Relaxed structures from a DFT study of these cases:
- tricarbonyl(trimethylenemethane)ruthenium adsorbed on a full inhibitor layer of (tert-butyl)(dimethylamino)dimethylsilane (bound by SiMe2(tBu)(NMe2) + H* → SiC6H15* + C2H7N; 2.1 per nm²) on amorphous SiO2 with 4.1 OH per nm²
- the reaction O-H* + Ru(tmm)(CO)3 → O-Ru(CO)3(tmm·H)* (Ru(tmm)(CO)3 = tricarbonyl(trimethylenemethane)ruthenium) at a full inhibitor layer of (tert-butyl)(dimethylamino)dimethylsilane (bound by SiMe2(tBu)(NMe2) + H* → SiC6H15* + C2H7N; 2.1 per nm²) on amorphous SiO2 with 4.1 OH per nm²
- the reaction Ru(tmm)(CO)3 → Ru(tmm)(CO)2* + CO (Ru(tmm)(CO)3 = tricarbonyl(trimethylenemethane)ruthenium) at a full inhibitor layer of (tert-butyl)(dimethylamino)dimethylsilane (bound by SiMe2(tBu)(NMe2) + H* → SiC6H15* + C2H7N; 2.1 per nm²) on amorphous SiO2 with 4.1 OH per nm²
- tricarbonyl(trimethylenemethane)ruthenium adsorbed on a full inhibitor layer of (tert-butyl)(dimethylamino)dimethylsilane (bound by SiMe2(tBu)(NMe2) + H* → SiC6H15* + C2H7N; 2.1 per nm²), less one molecule per cell, on amorphous SiO2 with 4.1 OH per nm²
- the reaction O-H* + Ru(tmm)(CO)3 → O-Ru(CO)3(tmm·H)* (Ru(tmm)(CO)3 = tricarbonyl(trimethylenemethane)ruthenium) at a full inhibitor layer of (tert-butyl)(dimethylamino)dimethylsilane (bound by SiMe2(tBu)(NMe2) + H* → SiC6H15* + C2H7N; 2.1 per nm²), less one molecule per cell, on amorphous SiO2 with 4.1 OH per nm²
- the reaction Ru(tmm)(CO)3 → Ru(tmm)(CO)2* + CO (Ru(tmm)(CO)3 = tricarbonyl(trimethylenemethane)ruthenium) at a full inhibitor layer of (tert-butyl)(dimethylamino)dimethylsilane (bound by SiMe2(tBu)(NMe2) + H* → SiC6H15* + C2H7N; 2.1 per nm²), less one molecule per cell, on amorphous SiO2 with 4.1 OH per nm²

They can include metastable forms and reference structures, such as a clean host or a free molecule. Learned potentials proposed many of the starting structures, and made any amorphous part.

A slab (C12H40O60Si31), relaxed in r2SCAN+rVV10 with the first 34 atoms held:
143
Lattice="12.0481 0 0 -0.1842 12.0409 0 0 0 27.5" pbc="T T F"
H 6.495 8.504 6
H 1.397 2.37 6.221
H 5.891 4.253 6.189
H 11.44 11.547 6.235
O 0.269 11.591 6.618
O 0.771 2.226 6.933
O 8.161 3.645 7.092
H 10.633 4.226 7.212
Si 6.606 3.958 7.436
Si 6.571 8.685 7.449
Si 0.771 0.764 7.654
O 7.192 10.182 7.743
H 2.94 4.14 7.884
Si 9.444 3.98 8.027
O 5.941 2.668 8.148
O 7.549 7.546 8.092
O 5.076 8.57 8.086
O 2.237 0.405 8.21
O 6.488 5.182 8.481
O 9.145 0.083 8.704
O 11.695 0.874 8.784
O 9.067 5.368 8.81
O 3.884 10.753 8.875
O 9.703 2.679 8.951
Si 7.654 6.183 8.968
Si 7.948 10.878 9
Si 3.326 0.06 9.347
Si 10.2 1.178 9.301
Si 4.285 9.267 9.312
O 8.806 9.659 9.647
O 2.968 8.441 9.835
O 6.863 11.426 10.101
O 5.329 9.28 10.562
O 2.308 11.819 10.685
Si 3.017 4.296 9.33
O 3.02 5.892 9.454
O 4.472 1.163 9.661
Si 5.365 2.514 9.668
O 4.387 3.747 9.989
O 1.81 3.596 10.159
O 7.304 6.436 10.524
Si 2.852 7.018 10.57
O 6.528 2.611 10.813
O 10.332 1.089 10.905
Si 9.199 9.471 11.214
O 1.408 6.781 11.269
O 11.73 3.261 11.542
O 10.677 10.01 11.506
O 4.138 7.024 11.572
Si 1.297 3.315 11.673
O 8.999 7.958 11.711
Si 7.101 11.479 11.703
O 9.037 3.168 11.78
Si 10.451 2.356 11.922
Si 4.963 8.396 11.908
Si 7.604 2.433 12.015
Si 7.653 7.081 11.955
Si 2.004 0.285 12.139
O 7.933 0.852 12.088
O 8.177 10.356 12.104
O 1.961 1.921 12.221
O 0.319 11.813 12.376
O 6.407 7.991 12.502
O 1.679 4.577 12.648
Si 1.16 6.128 12.742
O 5.848 11.268 12.701
O 3.963 9.249 12.843
Si 11.403 10.608 12.821
O 7.935 6 13.109
O 11.695 6.174 13.324
O 2.751 11.618 13.271
O 10.721 1.84 13.417
O 0.222 9.363 13.375
O 7.123 2.782 13.528
O 1.946 7.189 13.704
Si 3.36 10.264 13.948
O 10.324 11.263 13.868
Si 5.956 11.223 14.347
Si 1.149 8.463 14.362
H 7.986 10.277 14.402
Si 10.321 0.728 14.519
Si 8.284 6.295 14.681
O 9.679 7.134 14.723
Si 11.195 6.591 14.844
O 7.131 10.218 14.845
O 6.255 0.689 14.879
O 8.786 1.079 14.923
Si 7.365 1.854 14.861
O 2.284 9.485 14.879
O 4.565 10.672 14.932
H 1.837 2.238 15.042
H 4.543 4.067 15.102
H 6.975 8.05 15.222
O 8.608 4.907 15.438
O 7.109 7.115 15.425
O 0.12 7.782 15.41
H 0.751 3.468 15.709
H 7.945 4.25 15.72
O 11.232 0.822 15.812
O 11.301 5.335 15.849
H 10.46 4.858 15.937
H 5.399 5.375 15.929
C 1.384 2.616 15.964
C 4.814 4.464 16.084
O 7.116 2.795 16.151
H 1.913 11.591 16.229
H 4.208 1.342 16.426
H 2.197 2.982 16.595
H 3.885 4.753 16.583
Si 0.425 1.27 16.815
Si 5.742 3.189 17.069
C 1.293 11.804 17.1
C 4.721 1.654 17.336
H 0.682 10.92 17.293
H 9.932 2.711 17.461
H 5.33 0.815 17.677
H 11.23 3.877 17.791
H 6.988 5.798 17.917
H 1.97 11.935 17.947
H 8.297 4.62 18.042
H 3.96 1.846 18.098
C 10.714 2.995 18.174
H 10.142 0.296 18.402
C 11.688 1.841 18.433
C 7.385 4.979 18.521
C 6.365 3.852 18.719
H 7.837 2.251 18.972
H 1.283 3.175 18.989
H 4.706 5.257 18.99
C 10.925 0.671 19.066
H 10.216 3.283 19.107
H 11.403 11.878 19.31
C 0.734 2.32 19.394
C 7.012 2.715 19.519
C 5.162 4.404 19.499
H 7.669 5.394 19.495
H 1.454 1.53 19.623
H 4.387 3.649 19.658
H 6.291 1.933 19.77
H 10.444 0.996 19.996
H 0.289 2.639 20.344
H 7.418 3.103 20.46
H 5.489 4.748 20.486

A slab (C19H46O63RuSi31), relaxed in r2SCAN+rVV10 with the first 34 atoms held:
160
Lattice="12.0481 0 0 -0.1842 12.0409 0 0 0 27.5" pbc="T T F"
H 6.495 8.504 6
H 1.397 2.37 6.221
H 5.891 4.253 6.189
H 11.44 11.547 6.235
O 0.269 11.591 6.618
O 0.771 2.226 6.933
O 8.161 3.645 7.092
H 10.633 4.226 7.212
Si 6.606 3.958 7.436
Si 6.571 8.685 7.449
Si 0.771 0.764 7.654
O 7.192 10.182 7.743
H 2.94 4.14 7.884
Si 9.444 3.98 8.027
O 5.941 2.668 8.148
O 7.549 7.546 8.092
O 5.076 8.57 8.086
O 2.237 0.405 8.21
O 6.488 5.182 8.481
O 9.145 0.083 8.704
O 11.695 0.874 8.784
O 9.067 5.368 8.81
O 3.884 10.753 8.875
O 9.703 2.679 8.951
Si 7.654 6.183 8.968
Si 7.948 10.878 9
Si 3.326 0.06 9.347
Si 10.2 1.178 9.301
Si 4.285 9.267 9.312
O 8.806 9.659 9.647
O 2.968 8.441 9.835
O 6.863 11.426 10.101
O 5.329 9.28 10.562
O 2.308 11.819 10.685
Si 3.019 4.295 9.327
O 3.035 5.892 9.438
O 4.473 1.162 9.659
Si 5.366 2.512 9.671
O 4.384 3.743 9.991
O 1.805 3.6 10.149
O 7.332 6.42 10.55
Si 2.855 7.013 10.556
O 6.522 2.61 10.823
O 10.324 1.089 10.905
O 1.404 6.767 11.237
Si 9.18 9.452 11.218
O 11.72 3.264 11.532
O 10.662 9.986 11.495
O 4.133 7.02 11.568
Si 1.287 3.315 11.66
Si 7.094 11.488 11.693
O 9.031 3.173 11.769
O 8.977 7.952 11.753
Si 10.443 2.359 11.919
Si 4.949 8.398 11.903
Si 7.6 2.442 12.027
Si 7.631 7.067 12.01
Si 1.98 0.286 12.126
O 7.919 0.856 12.109
O 8.155 10.35 12.101
O 1.94 1.919 12.21
O 0.3 11.799 12.339
O 6.386 8.008 12.507
O 1.682 4.573 12.634
O 5.796 11.273 12.63
Si 1.159 6.122 12.71
O 3.934 9.254 12.822
Si 11.386 10.599 12.803
O 7.851 6.051 13.236
O 11.692 6.17 13.28
O 2.713 11.624 13.27
O 10.708 1.846 13.416
O 0.196 9.355 13.379
O 7.146 2.81 13.546
O 1.944 7.185 13.671
O 10.312 11.27 13.829
Si 3.331 10.269 13.924
H 7.764 10.022 14.07
Si 1.134 8.445 14.342
Si 5.925 11.253 14.268
Si 10.309 0.716 14.504
O 6.218 0.716 14.795
Si 8.257 6.284 14.822
Si 11.217 6.529 14.82
O 9.705 7.062 14.769
O 7.16 10.339 14.753
O 8.785 1.075 14.933
Si 7.364 1.841 14.852
O 2.268 9.473 14.857
O 4.54 10.71 14.889
H 1.92 2.147 15.018
O 0.136 7.729 15.398
O 8.664 4.82 15.453
H 5.074 8.237 15.535
H 0.816 3.356 15.689
O 7.223 7.103 15.704
O 11.239 0.806 15.788
H 4.429 4.163 15.802
H 7.978 4.238 15.815
O 11.381 5.24 15.778
C 1.456 2.507 15.941
H 10.549 4.745 15.866
H 4.13 1.236 16.197
O 7.081 2.678 16.206
H 2.048 11.516 16.217
O 9.831 9.88 16.347
H 4.473 6.808 16.385
C 4.629 7.879 16.46
H 2.257 2.877 16.585
H 3.661 8.37 16.586
H 5.629 5.123 16.656
C 9.041 9.148 16.713
Si 0.482 1.151 16.761
C 4.908 4.311 16.775
H 5.878 10.191 16.837
H 0.645 10.753 16.964
C 1.291 11.633 16.99
C 4.627 1.298 17.164
H 5.119 0.342 17.345
Si 5.78 2.752 17.277
H 10.097 2.665 17.523
H 4.132 4.626 17.477
Ru 7.75 8.004 17.562
C 5.46 8.258 17.64
C 6.049 9.536 17.675
H 3.853 1.423 17.928
H 11.454 3.753 17.859
H 1.815 11.632 17.949
C 9.014 6.623 17.976
C 10.904 2.885 18.23
H 10.216 0.195 18.332
C 11.819 1.676 18.426
H 8.319 3.841 18.363
O 9.841 5.947 18.378
H 8.009 1.265 18.518
H 5.468 6.295 18.495
C 5.83 7.306 18.614
H 6.229 10.031 18.623
C 11.014 0.509 19.01
C 6.523 2.796 19.009
H 1.492 2.892 19.015
H 7.056 4.912 18.97
C 7.531 3.939 19.109
H 10.441 3.17 19.181
C 8.2 8.776 19.192
H 11.461 11.68 19.211
H 6.547 0.625 19.287
C 7.244 1.467 19.273
C 0.899 2.055 19.393
H 1.575 1.218 19.585
H 6.003 7.611 19.64
H 4.88 3.937 19.903
H 10.547 0.805 19.957
H 4.688 2.185 20.044
C 5.419 2.997 20.054
H 8.013 3.945 20.094
H 7.746 1.496 20.246
O 8.503 9.242 20.193
H 0.48 2.362 20.358
H 5.857 3.031 21.057

A slab (C12H40O60Si31), relaxed in r2SCAN+rVV10 with the first 34 atoms held:
143
Lattice="12.0481 0 0 -0.1842 12.0409 0 0 0 27.5" pbc="T T F"
H 6.495 8.504 6
H 1.397 2.37 6.221
H 5.891 4.253 6.189
H 11.44 11.547 6.235
O 0.269 11.591 6.618
O 0.771 2.226 6.933
O 8.161 3.645 7.092
H 10.633 4.226 7.212
Si 6.606 3.958 7.436
Si 6.571 8.685 7.449
Si 0.771 0.764 7.654
O 7.192 10.182 7.743
H 2.94 4.14 7.884
Si 9.444 3.98 8.027
O 5.941 2.668 8.148
O 7.549 7.546 8.092
O 5.076 8.57 8.086
O 2.237 0.405 8.21
O 6.488 5.182 8.481
O 9.145 0.083 8.704
O 11.695 0.874 8.784
O 9.067 5.368 8.81
O 3.884 10.753 8.875
O 9.703 2.679 8.951
Si 7.654 6.183 8.968
Si 7.948 10.878 9
Si 3.326 0.06 9.347
Si 10.2 1.178 9.301
Si 4.285 9.267 9.312
O 8.806 9.659 9.647
O 2.968 8.441 9.835
O 6.863 11.426 10.101
O 5.329 9.28 10.562
O 2.308 11.819 10.685
Si 3.017 4.296 9.331
O 3.018 5.893 9.455
O 4.471 1.163 9.661
Si 5.366 2.514 9.668
O 4.388 3.747 9.99
O 1.811 3.596 10.159
O 7.303 6.436 10.524
Si 2.851 7.018 10.571
O 6.529 2.611 10.812
O 10.334 1.09 10.905
Si 9.2 9.471 11.214
O 1.409 6.781 11.273
O 11.731 3.261 11.543
O 10.677 10.011 11.506
O 4.139 7.024 11.572
Si 1.298 3.314 11.673
O 9 7.958 11.71
Si 7.102 11.479 11.703
O 9.038 3.168 11.78
Si 10.453 2.355 11.923
Si 4.963 8.396 11.908
Si 7.605 2.432 12.015
Si 7.653 7.081 11.954
Si 2.005 0.285 12.14
O 7.935 0.851 12.088
O 8.177 10.355 12.103
O 1.962 1.92 12.221
O 0.32 11.814 12.378
O 6.408 7.992 12.501
O 1.682 4.576 12.648
Si 1.162 6.127 12.746
O 5.848 11.269 12.701
O 3.964 9.249 12.844
Si 11.404 10.608 12.822
O 7.935 6 13.108
O 11.698 6.168 13.332
O 2.754 11.617 13.27
O 10.724 1.839 13.418
O 0.223 9.362 13.374
O 7.121 2.781 13.526
O 1.948 7.188 13.708
Si 3.362 10.264 13.949
O 10.324 11.262 13.869
Si 5.958 11.222 14.347
Si 1.15 8.464 14.363
H 7.987 10.273 14.398
Si 10.321 0.728 14.521
Si 8.284 6.299 14.679
O 9.679 7.138 14.718
Si 11.194 6.595 14.848
O 7.131 10.213 14.842
O 6.259 0.687 14.881
O 8.788 1.082 14.925
Si 7.365 1.855 14.86
O 2.285 9.486 14.88
O 4.567 10.672 14.933
H 1.803 2.285 15.027
H 4.56 4.045 15.003
H 6.981 8.059 15.22
O 8.608 4.913 15.439
O 7.11 7.122 15.421
O 0.12 7.785 15.411
H 0.719 3.496 15.729
H 7.947 4.254 15.722
O 11.232 0.82 15.815
H 5.385 5.376 15.828
H 10.446 4.872 15.944
O 11.29 5.346 15.864
C 1.362 2.645 15.961
C 4.804 4.463 15.984
O 7.111 2.8 16.148
H 1.932 11.625 16.203
H 4.177 1.362 16.394
H 3.862 4.753 16.455
H 2.181 3.007 16.586
Si 0.427 1.282 16.81
Si 5.713 3.214 17.021
C 1.318 11.829 17.08
C 4.69 1.684 17.3
H 0.721 10.936 17.279
H 9.876 2.599 17.503
H 5.3 0.85 17.651
H 11.12 3.835 17.788
H 6.999 5.82 17.838
H 2.001 11.971 17.921
H 3.931 1.885 18.062
H 8.268 4.611 18.06
C 10.66 2.931 18.192
C 11.699 1.833 18.439
H 10.24 0.203 18.466
C 7.346 5.01 18.484
C 6.286 3.919 18.672
H 4.662 5.38 18.828
H 1.231 3.261 18.941
H 7.7 2.289 19.043
C 11.016 0.632 19.106
H 10.171 3.206 19.135
H 11.545 11.882 19.349
C 0.743 2.38 19.368
C 5.066 4.527 19.379
C 6.865 2.792 19.537
H 4.261 3.8 19.521
H 7.598 5.449 19.457
H 1.514 1.633 19.582
H 6.111 2.04 19.78
H 10.539 0.945 20.042
H 0.307 2.682 20.327
H 5.357 4.887 20.373
H 7.239 3.201 20.482

A slab (C19H46O63RuSi31), relaxed in r2SCAN+rVV10 with the first 34 atoms held:
160
Lattice="12.0481 0 0 -0.1842 12.0409 0 0 0 27.5" pbc="T T F"
H 6.495 8.504 6
H 1.397 2.37 6.221
H 5.891 4.253 6.189
H 11.44 11.547 6.235
O 0.269 11.591 6.618
O 0.771 2.226 6.933
O 8.161 3.645 7.092
H 10.633 4.226 7.212
Si 6.606 3.958 7.436
Si 6.571 8.685 7.449
Si 0.771 0.764 7.654
O 7.192 10.182 7.743
H 2.94 4.14 7.884
Si 9.444 3.98 8.027
O 5.941 2.668 8.148
O 7.549 7.546 8.092
O 5.076 8.57 8.086
O 2.237 0.405 8.21
O 6.488 5.182 8.481
O 9.145 0.083 8.704
O 11.695 0.874 8.784
O 9.067 5.368 8.81
O 3.884 10.753 8.875
O 9.703 2.679 8.951
Si 7.654 6.183 8.968
Si 7.948 10.878 9
Si 3.326 0.06 9.347
Si 10.2 1.178 9.301
Si 4.285 9.267 9.312
O 8.806 9.659 9.647
O 2.968 8.441 9.835
O 6.863 11.426 10.101
O 5.329 9.28 10.562
O 2.308 11.819 10.685
Si 3.022 4.293 9.328
O 3.035 5.89 9.442
O 4.475 1.161 9.659
Si 5.37 2.51 9.673
O 4.391 3.743 9.992
O 1.811 3.593 10.148
O 7.323 6.418 10.546
Si 2.849 7.012 10.557
O 6.53 2.601 10.824
O 10.331 1.09 10.904
O 1.401 6.767 11.239
Si 9.184 9.465 11.219
O 11.725 3.265 11.53
O 10.656 10.004 11.516
O 4.13 7.022 11.569
Si 1.292 3.312 11.661
O 8.977 7.959 11.739
Si 7.089 11.494 11.693
O 9.039 3.168 11.787
Si 10.455 2.353 11.926
Si 4.941 8.401 11.903
Si 7.609 2.427 12.03
Si 7.629 7.083 11.985
Si 1.988 0.282 12.133
O 7.949 0.847 12.093
O 8.147 10.349 12.104
O 1.945 1.915 12.207
O 0.31 11.793 12.361
O 6.382 8.007 12.505
O 1.689 4.573 12.629
O 5.8 11.312 12.648
Si 1.163 6.12 12.716
O 3.941 9.262 12.825
Si 11.393 10.598 12.83
O 7.855 6.077 13.226
O 11.699 6.162 13.296
O 2.73 11.623 13.272
O 10.737 1.832 13.414
O 0.197 9.342 13.382
O 7.14 2.765 13.548
O 1.951 7.185 13.669
Si 3.334 10.265 13.939
O 10.327 11.263 13.876
H 7.843 10.126 14.036
Si 5.929 11.213 14.287
Si 1.14 8.438 14.351
Si 10.354 0.729 14.537
O 9.713 7.114 14.748
O 7.098 10.14 14.657
Si 8.264 6.394 14.782
Si 11.213 6.536 14.83
O 6.317 0.638 14.879
Si 7.391 1.836 14.883
H 1.965 2.205 14.927
O 2.268 9.471 14.862
O 4.546 10.686 14.91
O 8.83 1.098 14.958
H 6.972 8.251 15.126
O 0.141 7.725 15.404
H 0.757 3.363 15.508
O 7.223 7.41 15.549
O 8.45 5.044 15.629
O 11.333 5.219 15.744
O 11.302 0.821 15.803
C 1.463 2.59 15.819
H 7.794 4.343 15.792
H 4.593 4.545 15.971
H 10.517 4.899 16.148
H 4.165 1.526 16.161
O 7.093 2.766 16.162
H 9.016 10.172 16.204
H 2.177 11.645 16.153
H 2.222 3.07 16.44
Si 0.575 1.229 16.728
H 5.807 5.384 16.941
C 4.109 8.302 16.915
H 6.617 10.573 16.923
H 0.811 10.837 16.926
C 1.428 11.739 16.938
C 5.079 4.568 16.951
C 4.621 1.551 17.151
C 9.206 9.795 17.202
H 5.052 0.566 17.344
Si 5.863 2.924 17.325
H 10.243 2.782 17.54
H 10.243 9.634 17.468
H 4.318 4.828 17.691
O 3.599 8.873 17.743
Ru 7.823 8.105 17.784
H 3.822 1.714 17.88
H 11.618 3.859 17.855
C 6.887 10.149 17.88
H 1.969 11.75 17.887
C 9.152 6.806 18.056
C 11.067 2.996 18.231
C 8.266 10.069 18.237
H 8.146 1.326 18.344
H 8.462 3.933 18.337
H 10.356 0.313 18.417
C 11.978 1.781 18.407
O 10.028 6.124 18.367
C 6.438 7.274 18.742
H 6.154 10.249 18.671
H 1.69 2.99 18.907
C 11.192 0.629 19.044
C 6.698 2.832 19.005
H 6.709 0.643 19.108
C 7.409 1.481 19.137
C 7.722 3.958 19.138
H 7.246 4.938 19.126
H 10.622 3.284 19.189
H 11.641 11.796 19.222
C 1.098 2.17 19.323
C 8.488 9.299 19.437
H 1.768 1.328 19.517
O 5.62 6.896 19.463
H 9.509 9.099 19.741
H 10.781 0.942 20.011
H 7.944 1.43 20.092
H 4.899 2.171 20.072
C 5.642 2.971 20.11
H 5.12 3.929 20.054
H 8.266 3.869 20.086
H 7.773 9.383 20.246
H 0.713 2.508 20.292
H 6.126 2.921 21.091

A slab (C18H46O62RuSi31), relaxed in r2SCAN+rVV10 with the first 34 atoms held:
158
Lattice="12.0481 0 0 -0.1842 12.0409 0 0 0 27.5" pbc="T T F"
H 6.495 8.504 6
H 1.397 2.37 6.221
H 5.891 4.253 6.189
H 11.44 11.547 6.235
O 0.269 11.591 6.618
O 0.771 2.226 6.933
O 8.161 3.645 7.092
H 10.633 4.226 7.212
Si 6.606 3.958 7.436
Si 6.571 8.685 7.449
Si 0.771 0.764 7.654
O 7.192 10.182 7.743
H 2.94 4.14 7.884
Si 9.444 3.98 8.027
O 5.941 2.668 8.148
O 7.549 7.546 8.092
O 5.076 8.57 8.086
O 2.237 0.405 8.21
O 6.488 5.182 8.481
O 9.145 0.083 8.704
O 11.695 0.874 8.784
O 9.067 5.368 8.81
O 3.884 10.753 8.875
O 9.703 2.679 8.951
Si 7.654 6.183 8.968
Si 7.948 10.878 9
Si 3.326 0.06 9.347
Si 10.2 1.178 9.301
Si 4.285 9.267 9.312
O 8.806 9.659 9.647
O 2.968 8.441 9.835
O 6.863 11.426 10.101
O 5.329 9.28 10.562
O 2.308 11.819 10.685
Si 3.02 4.292 9.329
O 3.024 5.889 9.446
O 4.474 1.162 9.659
Si 5.369 2.512 9.672
O 4.391 3.746 9.99
O 1.813 3.586 10.151
O 7.322 6.419 10.544
Si 2.846 7.013 10.561
O 6.53 2.605 10.822
O 10.329 1.088 10.904
O 1.4 6.772 11.25
Si 9.188 9.467 11.219
O 11.728 3.258 11.532
O 10.664 9.996 11.522
O 4.132 7.02 11.567
Si 1.295 3.307 11.665
O 8.976 7.961 11.737
Si 7.09 11.495 11.692
O 9.04 3.169 11.783
Si 10.454 2.351 11.926
Si 4.94 8.401 11.902
Si 7.609 2.432 12.027
Si 7.628 7.086 11.982
Si 1.992 0.277 12.138
O 7.943 0.851 12.095
O 8.156 10.357 12.101
O 1.95 1.911 12.215
O 0.311 11.794 12.362
O 6.383 8.01 12.503
O 1.686 4.572 12.631
O 5.8 11.305 12.643
Si 1.16 6.119 12.724
O 3.938 9.256 12.827
Si 11.398 10.596 12.835
O 7.856 6.08 13.222
O 11.696 6.161 13.305
O 2.729 11.611 13.279
O 10.731 1.83 13.415
O 0.212 9.349 13.395
O 7.141 2.776 13.544
O 1.949 7.179 13.682
Si 3.338 10.255 13.949
O 10.326 11.261 13.878
H 7.877 10.177 14.043
Si 5.933 11.216 14.282
Si 1.145 8.437 14.366
Si 10.344 0.728 14.536
O 9.705 7.128 14.748
O 7.124 10.166 14.653
Si 8.249 6.419 14.777
Si 11.203 6.543 14.834
O 6.301 0.649 14.862
Si 7.383 1.84 14.877
H 1.92 2.216 14.934
O 2.284 9.456 14.882
O 4.561 10.669 14.909
O 8.818 1.092 14.951
H 7.02 8.322 15.083
O 0.134 7.727 15.41
H 0.727 3.381 15.533
O 7.208 7.463 15.506
O 8.411 5.082 15.647
O 11.281 0.823 15.809
C 1.431 2.603 15.833
H 7.765 4.367 15.782
O 11.306 5.226 15.751
H 4.594 4.514 15.87
H 4.145 1.519 16.14
O 7.087 2.766 16.158
H 10.493 4.931 16.178
H 2.131 11.649 16.158
H 9.029 10.227 16.268
H 2.201 3.075 16.447
Si 0.544 1.243 16.743
C 5.049 4.568 16.864
H 5.774 5.385 16.857
H 6.614 10.659 16.901
H 0.778 10.855 16.966
C 1.399 11.754 16.957
C 4.601 1.555 17.129
H 5.038 0.575 17.331
Si 5.833 2.938 17.294
C 9.173 9.827 17.264
H 10.194 2.783 17.535
H 4.264 4.842 17.573
H 10.198 9.651 17.567
Ru 7.749 8.151 17.756
H 3.801 1.721 17.856
H 11.556 3.873 17.864
C 6.836 10.208 17.857
H 1.958 11.778 17.895
C 9.065 6.845 18.049
C 11.01 3.003 18.233
H 8.402 3.992 18.343
C 8.197 10.097 18.268
H 10.321 0.317 18.426
H 8.112 1.385 18.397
C 11.933 1.798 18.416
O 9.943 6.165 18.364
C 6.289 7.336 18.62
H 6.073 10.303 18.619
H 1.631 3.024 18.918
C 6.634 2.888 18.993
C 11.153 0.642 19.055
H 6.666 0.702 19.143
C 7.643 4.029 19.124
H 7.158 5.003 19.076
C 7.356 1.548 19.17
H 10.554 3.284 19.188
H 11.607 11.813 19.237
C 1.046 2.199 19.334
O 5.415 6.968 19.276
H 1.724 1.363 19.53
C 8.36 9.301 19.46
H 9.365 9.08 19.801
H 10.738 0.955 20.019
H 4.821 2.228 20.039
H 5.018 3.989 19.981
H 7.87 1.523 20.138
C 5.553 3.04 20.071
H 8.163 3.968 20.087
H 7.613 9.379 20.241
H 0.657 2.534 20.301
H 6.016 3.022 21.064
